Relaxed crystal structures

Na2PtC2 (P-3m1), relaxed in r2SCAN:
{"group": "P-3m1", "cell": {"a": 4.484, "c": 5.189}, "sites": [["Na", "2d", "1/3", "2/3", 0.2718], ["Pt", "1a", 0, 0, 0], ["C", "2c", 0, 0, 0.3781]]}

Li2PdC2 (P-3m1), relaxed in r2SCAN:
{"group": "P-3m1", "cell": {"a": 3.8, "c": 5.248}, "sites": [["Li", "2d", "1/3", "2/3", 0.2954], ["Pd", "1a", 0, 0, 0], ["C", "2c", 0, 0, 0.3803]]}

Na2NiC2 (P-3m1), relaxed in r2SCAN:
{"group": "P-3m1", "cell": {"a": 4.45, "c": 4.871}, "sites": [["Na", "2d", "1/3", "2/3", 0.2793], ["Ni", "1a", 0, 0, 0], ["C", "2c", 0, 0, 0.3688]]}

Li2PdSi2 (R-3m), relaxed in r2SCAN:
{"group": "R-3m", "cell": {"a": 3.933, "c": 17.579}, "sites": [["Li", "6c", 0, 0, 0.3969], ["Pd", "3a", 0, 0, 0], ["Si", "6c", 0, 0, 0.1398]]}

Na2PdC2 (P4/mmm), relaxed in r2SCAN:
{"group": "P4/mmm", "cell": {"a": 3.687, "c": 5.361}, "sites": [["Na", "2h", 0.5, 0.5, 0.2631], ["Pd", "1a", 0, 0, 0], ["C", "2g", 0, 0, 0.3825]]}

Na2PdC2 (Immm), relaxed in r2SCAN:
{"group": "Immm", "cell": {"a": 4.109, "b": 8.672, "c": 5.209}, "sites": [["Na", "4g", 0, 0.3271, 0], ["Pd", "2a", 0, 0, 0], ["C", "4i", 0, 0, 0.3789]]}

Li2PdC2 (Immm), relaxed in r2SCAN:
{"group": "Immm", "cell": {"a": 3.449, "b": 7.742, "c": 5.203}, "sites": [["Li", "4g", 0, 0.3308, 0], ["Pd", "2a", 0, 0, 0], ["C", "4i", 0, 0, 0.3789]]}
